Relaxed structures: Fm-3m KI(100) on R-3c AlF3(01-12)

1 cell of KI(100) on 1 of AlF3(01-12), with [01-1] along [2-1-10]; the film is strained by +0.8% and −3.3% in the plane and +0.4% along its normal. The learned potential PET-MAD placed the film on the substrate, for up to three pairs of terminations. DFT then relaxed up to 6 Å on each side of the interface, with the rest of the substrate held and the rest of the film rigid, and the same atoms of each slab alone.

The strained slab of Fm-3m KI(100) alone (6 I and 6 K atoms), relaxed in r2SCAN+rVV10:
12
Lattice="4.7951 0 0 0 4.9969 0 0 0 30.72" pbc="T T F"
K 2.204 2.451 6.628
I 4.599 4.951 6.565
I 2.2 2.447 10.108
K 4.599 4.945 10.081
K 2.199 2.441 13.599
I 4.596 4.939 13.599
I 2.199 2.441 17.12
K 4.596 4.939 17.12
K 2.207 2.45 20.639
I 4.603 4.949 20.612
K 4.601 4.948 24.093
I 2.202 2.452 24.155
